Trigonal Cs3RuCl6 from first principles

Cs3RuCl6 was built from Cs3RhF6 (R-3; itself a constructed crystal) by replacing F by Cl, then replacing Rh by Ru.

Method
We optimised the atoms and lattice with plane-wave r2SCAN in VASP, keeping the symmetry. For comparison we relaxed it with PBEsol (VASP) and the machine-learned potential MACE-MPA-0.

Computing times, on virtual CPUs of a shared Intel Xeon server
Method | k-points | One run
r2SCAN (VASP) | 5×5×5 | 6.1 min on 16 CPUs
PBEsol (VASP) | 5×5×5 | 3 min on 4 CPUs
HSE06 (VASP) | 3×3×3 | 9.4 min on 16 CPUs
MACE-MPA-0 | n/a | under 1 s on 1 CPU
One run is the wall time to compute the 10-atom cell from scratch, at fixed geometry with those k-points, plus any analysis of its bands, orbitals and charges, which differs between methods.

r2SCAN often misses the gap of magnetic compounds like this one. The density of states is a broadened average over interpolated bands, and can be 20% or more from the value at the Fermi level itself. The spins were started parallel, and another order may lie lower.

Properties
Property | Method and value
Formation energy (eV/atom) | r2SCAN gives −1.663, PBEsol gives −1.455, MACE-MPA-0 gives −1.533
Spin moment per atom (μB) | r2SCAN gives 0.10, PBEsol gives 0.10
Volume per atom (Å³) | r2SCAN gives 34.25, PBEsol gives 32.90, MACE-MPA-0 gives 35.90
Bulk modulus (GPa) | MACE-MPA-0 gives 15
Density of states at E_F (states/eV per atom) | r2SCAN gives 0.58, PBEsol gives 0.77

It has no band gap in r2SCAN, and the states at the Fermi level are mainly Ru d. PBEsol+DMFT in the program w2dynamics has no result, as its self-consistent loop didn't settle.

Stability
At 0 K, MACE-MPA-0 finds a vibration that is very soft or unstable.

Structure
The crystal is trigonal (R-3). Its primitive cell in extended XYZ format, in Å:
10
Lattice="4.0401 2.3325 6.0573 -4.0401 2.3325 6.0573 0 -4.6651 6.0573" pbc="T T T"
Cl -1.371 -1.383 10.446
Cl 1.371 1.383 7.726
Cl 1.883 -0.496 10.446
Cl -1.883 0.496 7.726
Cl -0.512 1.879 10.446
Cl 0.512 -1.879 7.726
Ru 0 0 9.086
Cs 0 0 0
Cs 0 0 4.645
Cs 0 0 13.527